Relaxed structures from a DFT study of one Cr atom on free-standing graphene with a six-atom hole (one ring) whose 6 rim atoms are replaced by N

They can include metastable forms and reference structures, such as a clean host or a free molecule. Learned potentials proposed many of the starting structures, and made any amorphous part.

A slab (C60CrN6, net moment 1 μB), relaxed in r2SCAN+rVV10:
67
Lattice="14.7285 0 0 -7.3642 12.7552 0 0 0 14" pbc="T T F"
C 3.593 0.712 0.023
C 6.107 0.693 0.021
C 8.6 0.693 0.019
C 11.127 0.716 0.019
Cr 0.447 0.777 0.022
N 2.395 1.414 0.024
C 4.856 1.394 0.022
C 7.354 1.399 0.02
C 9.848 1.392 0.019
N 12.301 1.389 0.021
N 0.025 2.782 0.025
C 2.439 2.804 0.025
C 4.89 2.819 0.022
C 7.359 2.817 0.019
C 9.831 2.81 0.019
C 12.289 2.752 0.022
C -1.183 3.469 0.024
C 1.206 3.515 0.025
C 3.659 3.526 0.023
C 6.121 3.524 0.02
C 8.591 3.523 0.018
C 11.064 3.511 0.02
C -1.223 4.903 0.023
C 1.222 4.934 0.024
C 8.588 4.947 0.016
C 11.048 4.934 0.019
C 3.671 4.95 0.021
C 6.13 4.95 0.017
C -2.456 5.637 0.021
C -0.006 5.646 0.024
C 2.449 5.656 0.022
C 4.904 5.665 0.018
C 7.357 5.659 0.015
C 9.814 5.657 0.017
C -2.468 7.07 0.02
C -0.01 7.064 0.022
C 2.452 7.08 0.02
C 4.908 7.086 0.016
C 7.356 7.088 0.014
C 9.805 7.082 0.016
C -3.702 7.796 0.018
C -1.242 7.783 0.021
C 1.22 7.785 0.02
C 3.681 7.795 0.017
C 6.135 7.807 0.013
C 8.576 7.808 0.014
C -3.721 9.226 0.018
C -1.247 9.203 0.02
C 1.22 9.202 0.019
C 3.692 9.218 0.016
C 6.186 9.241 0.013
C 8.516 9.244 0.014
C -2.485 9.92 0.02
C -0.012 9.912 0.02
C 2.458 9.916 0.017
N 7.349 9.912 0.013
C -4.946 9.996 0.017
C 4.908 9.979 0.014
N -4.949 11.349 0.019
C -2.494 11.339 0.021
C -0.01 11.329 0.02
C 2.471 11.332 0.017
N 4.907 11.321 0.015
C -3.764 12.02 0.021
C -1.254 12.036 0.021
C 1.229 12.033 0.019
C 3.745 11.999 0.017

A slab (C60CrN6, net moment 1 μB), relaxed in r2SCAN+rVV10:
67
Lattice="14.7285 0 0 -7.3642 12.7552 0 0 0 14" pbc="T T F"
C 3.589 0.729 7.004
C 6.118 0.706 7.004
C 8.613 0.706 7.002
C 11.126 0.724 7
Cr -0.449 0.793 7.002
N 2.414 1.404 7.004
C 4.868 1.406 7.003
C 7.363 1.412 7.003
C 9.862 1.407 7
N 12.324 1.425 6.998
N -0.032 2.798 6.997
C 2.43 2.767 7.002
C 4.887 2.824 7.004
C 7.359 2.829 7.003
C 9.829 2.831 6.998
C 12.282 2.815 6.995
C -1.215 3.527 6.995
C 1.174 3.486 6.999
C 3.652 3.524 7.003
C 6.125 3.537 7.003
C 8.596 3.537 7
C 11.059 3.539 6.995
C -1.231 4.948 6.996
C 1.214 4.918 6.999
C 3.67 4.948 7.002
C 6.13 4.96 7.004
C 8.589 4.963 7
C 11.048 4.962 6.996
C -2.459 5.669 6.996
C -0.004 5.66 6.999
C 2.446 5.651 7.002
C 4.903 5.67 7.004
C 7.359 5.673 7.002
C 9.813 5.677 6.998
C -2.461 7.093 6.999
C 0 7.078 7.001
C 2.459 7.083 7.003
C 4.913 7.095 7.004
C 7.362 7.1 7.003
C 9.81 7.1 7
C -3.692 7.809 7
C -1.231 7.798 7.001
C 1.231 7.797 7.003
C 3.691 7.808 7.004
C 6.14 7.82 7.004
C 8.582 7.821 7.002
C -3.702 9.231 7.002
C -1.231 9.216 7.003
C 1.237 9.216 7.004
C 3.711 9.238 7.004
C 6.201 9.255 7.004
C 8.531 9.256 7.003
C -2.469 9.93 7.003
C 0.001 9.926 7.004
C 2.474 9.933 7.005
N 7.366 9.925 7.005
C -4.921 9.993 7.003
C 4.933 10.007 7.004
N -4.918 11.336 7.005
C -2.481 11.347 7.004
C 0.001 11.342 7.004
C 2.485 11.35 7.004
N 4.939 11.36 7.004
C -3.757 12.014 7.004
C -1.241 12.047 7.004
C 1.243 12.049 7.003
C 3.754 12.032 7.003

A slab (C60N6), relaxed in r2SCAN+rVV10:
66
Lattice="14.7285 0 0 -7.3642 12.7552 0 0 0 14" pbc="T T F"
C 8.592 0.74 0.045
C 3.61 0.776 0.036
C 11.104 0.776 0.025
C 4.878 1.444 0.048
C 7.357 1.443 0.049
C 9.835 1.444 0.031
N 2.453 1.454 0.029
N 12.261 1.453 0.015
C 2.445 2.793 0.034
C 12.269 2.793 0.009
N -0.007 2.874 0.015
C 7.357 2.869 0.044
C 9.825 2.859 0.022
C -1.172 3.537 0.009
C 1.157 3.537 0.026
C 3.658 3.558 0.046
C 6.128 3.575 0.05
C 8.586 3.575 0.03
C 11.056 3.558 0.009
C -1.228 4.97 0.009
C 1.213 4.97 0.032
C 3.669 4.988 0.05
C 6.131 4.993 0.046
C 8.583 4.993 0.022
C 11.045 4.988 0.004
C -2.46 5.694 0.004
C -0.008 5.686 0.022
C 2.445 5.694 0.045
C 7.357 5.704 0.032
C 9.817 5.705 0.008
C -2.468 7.116 0.008
C -0.008 7.117 0.03
C 2.453 7.116 0.049
C 4.904 7.127 0.048
C 7.357 7.135 0.026
C 9.809 7.127 0.006
C -3.695 7.834 0.007
C -1.234 7.829 0.022
C 1.219 7.828 0.045
C 6.136 7.851 0.036
C 8.577 7.851 0.013
C -1.236 9.246 0.032
C 1.221 9.246 0.05
C -3.707 9.263 0.013
C 3.692 9.263 0.048
C 6.192 9.284 0.03
C 8.521 9.284 0.014
N 7.357 9.947 0.02
C -4.92 10.028 0.014
C -2.476 9.962 0.026
C -0.008 9.952 0.046
C 4.904 10.028 0.036
N -4.911 11.368 0.02
C -2.486 11.377 0.036
C 2.471 11.377 0.046
N 4.896 11.367 0.029
C -3.755 12.045 0.03
C 3.74 12.045 0.034
C -1.243 12.082 0.048
C 1.228 12.082 0.05
C 6.122 0.739 0.051
C 4.888 2.86 0.05
C 4.896 5.705 0.051
C 3.68 7.834 0.051
C 2.461 9.962 0.051
C -0.007 11.378 0.051
